Relaxed surfaces of Pd3B2 (R-3c)

Miller indices refer to the conventional cell with roughly a = 5.7 Å, c = 12.7 Å. A slab's termination, or an adsorbate's site, needn't be the most stable one. Unless it was free, the lattice is the bulk crystal's, which may come from another functional.

A (01-12) slab (12 B and 18 Pd atoms), relaxed in r2SCAN:
30
Lattice="5.3871 0 0 0 5.6693 0 0 0 24.728" pbc="T T F"
Pd 4.987 3.902 7.306
Pd 2.294 4.602 7.306
B 4.077 0.022 7.832
B 1.383 2.813 7.832
Pd 0.551 0.94 8.359
Pd 3.245 1.895 8.359
B 2.412 0.006 9.048
B 5.105 2.829 9.048
Pd 1.505 3.757 9.857
Pd 4.198 4.747 9.857
Pd 2.432 0.99 11.011
Pd 5.126 1.844 11.011
B 1.516 2.839 11.778
B 4.21 5.665 11.778
Pd 3.418 3.702 12.364
Pd 0.724 4.802 12.364
B 5.319 2.839 12.95
B 2.626 5.665 12.95
Pd 4.403 0.99 13.717
Pd 1.709 1.844 13.717
Pd 5.33 3.757 14.871
Pd 2.637 4.747 14.871
B 4.423 0.006 15.68
B 1.73 2.829 15.68
Pd 0.897 0.94 16.369
Pd 3.59 1.895 16.369
B 2.758 0.022 16.896
B 0.065 2.813 16.896
Pd 1.848 3.902 17.422
Pd 4.541 4.602 17.422

A (11-23) slab (20 B and 30 Pd atoms), relaxed in r2SCAN:
50
Lattice="5.3871 0 0 -2.4039 9.3554 0 0 0 26.0457" pbc="T T F"
B 4.179 0.82 7.898
B 2.36 0.842 8.067
Pd -1.918 8.915 8.055
Pd 0.746 2.241 8.214
B -0.986 6.998 8.231
Pd 2.558 5.965 8.318
Pd 0.717 8.207 8.425
Pd 3.437 2.713 8.506
Pd -0.124 5.154 8.692
B 1.727 4.036 8.837
B 2.43 7.692 9.5
Pd 2.185 0.945 10.46
B 3.968 2.267 10.528
Pd -1.166 7.295 10.518
Pd 3.176 4.329 10.613
B -0.297 5.306 10.746
Pd 4.852 0.193 10.762
Pd 0.495 3.304 10.767
Pd 1.46 6.454 11.013
B 2.33 2.735 11.755
B -1.137 8.972 11.865
Pd 4.151 2.147 12.745
Pd 0.72 8.433 12.849
B 5.026 0.13 12.9
Pd -0.267 5.142 12.875
B 1.519 6.372 13.146
Pd 1.425 1.36 13.17
Pd 3.422 7.424 13.197
Pd 2.394 4.355 13.301
B -0.109 6.885 14.181
B 4.215 3.767 14.291
Pd 5.086 0.047 15.033
B 1.456 1.196 15.3
Pd 0.663 3.198 15.279
Pd 1.694 6.309 15.284
Pd 3.37 2.173 15.433
B 2.577 4.235 15.517
Pd -0.08 8.562 15.527
Pd -1.027 5.557 15.586
B 1.711 8.165 16.546
B -0.569 2.466 17.208
Pd 1.282 1.347 17.353
Pd 3.109 3.789 17.54
Pd -1.963 7.65 17.62
Pd 3.988 0.536 17.727
Pd 0.413 4.26 17.831
B -0.26 8.859 17.814
B -1.202 5.66 17.979
Pd 0.672 6.942 17.991
B 2.367 5.682 18.148

A (10-14) slab (16 B and 24 Pd atoms), relaxed in r2SCAN:
40
Lattice="5.6693 0 0 0 7.8206 0 0 0 25.0245" pbc="T T F"
Pd 1.744 1.54 7.366
B 0.005 2.253 8.076
Pd 4.825 0.269 8.197
Pd 0.891 4.24 8.15
B 0.131 6.234 8.26
Pd 3.809 2.872 8.803
B 2.793 4.741 8.781
Pd 2.07 6.745 8.759
B 2.923 0.913 8.938
Pd 4.607 5.397 9.748
Pd 0.965 1.462 9.95
B 2.867 2.088 10.66
B 2.783 6.042 10.708
Pd 3.778 0.13 10.832
Pd 1.923 4.046 10.761
Pd 0.884 6.639 11.486
Pd 4.713 2.738 11.579
B 5.665 4.663 11.57
B 5.656 0.801 11.725
Pd 1.913 1.35 12.548
Pd 3.756 5.274 12.476
B 0.013 5.822 13.3
Pd 0.956 3.885 13.445
B 0.005 1.96 13.455
Pd 4.785 7.806 13.539
Pd 1.891 6.494 14.192
B 2.887 0.582 14.316
Pd 3.746 2.577 14.264
B 2.802 4.536 14.365
Pd 4.704 5.162 15.074
Pd 1.063 1.227 15.277
B 2.746 5.71 16.087
B 2.876 1.882 16.244
Pd 1.86 3.752 16.221
Pd 3.6 7.699 16.265
B 5.538 0.389 16.764
Pd 0.845 6.354 16.827
Pd 4.778 2.384 16.874
B 5.664 4.371 16.948
Pd 3.925 5.083 17.658

A (11-26) slab (28 B and 42 Pd atoms), relaxed in r2SCAN:
70
Lattice="7.8206 0 0 3.7108 8.9181 0 0 0 25.1379" pbc="T T F"
Pd 2.064 4.344 7.249
Pd 8.531 7.784 7.284
Pd 3.427 1.588 7.361
B 1.441 2.442 7.484
B 6.533 8.494 7.523
B 10.482 8.48 7.491
B 5.311 2.458 7.58
Pd 0.856 0.434 7.654
Pd 7.262 3.243 7.698
Pd 6.092 6.408 7.756
Pd 4.769 4.076 8.736
Pd 3.412 6.973 8.715
Pd 6.099 1.003 8.858
B 6.798 4.858 8.941
B 2.832 4.915 9.027
B 5.376 7.864 9.054
B 9.243 7.82 9.194
Pd 8.686 5.752 9.368
Pd 2.252 2.815 9.556
Pd 7.274 8.755 9.609
Pd 0.974 0.486 10.519
Pd 7.439 3.429 10.541
Pd 6.126 6.364 10.567
B 5.463 4.343 10.795
B 6.84 1.371 10.882
B 9.366 4.315 10.896
B 2.919 1.342 10.976
Pd 4.878 2.299 11.138
Pd 3.512 5.26 11.092
Pd 10.018 8.176 11.145
Pd 8.767 5.863 12.265
Pd 2.364 2.936 12.353
Pd 7.479 8.831 12.412
B 5.711 0.856 12.533
B 1.804 0.819 12.555
B 2.907 6.72 12.605
B 6.815 6.757 12.583
Pd 4.85 7.662 12.726
Pd 6.254 4.64 12.785
Pd 7.672 1.712 12.873
Pd 5.106 2.316 14.046
Pd 3.741 5.277 14
Pd 10.132 8.318 13.993
B 7.073 3.26 14.242
B 5.699 6.234 14.162
B 3.155 3.233 14.343
B 9.599 6.205 14.255
Pd 2.493 1.212 14.571
Pd 9 4.147 14.597
Pd 7.645 7.09 14.619
Pd 5.056 7.739 15.529
Pd 6.367 4.761 15.582
Pd 7.753 1.824 15.77
B 10.907 8.673 15.944
B 5.786 2.661 16.111
B 6.953 8.63 16.084
B 1.821 2.718 16.197
Pd 10.34 6.573 16.28
Pd 5.206 0.603 16.423
Pd 3.85 3.5 16.402
Pd 2.527 1.168 17.382
Pd 9.177 4.332 17.439
Pd 7.763 7.142 17.483
B 3.308 5.118 17.558
B 5.796 8 17.615
B 9.668 8.014 17.647
B 7.177 5.134 17.653
Pd 5.191 5.988 17.777
Pd 6.554 3.232 17.889
Pd 3.799 8.71 17.854
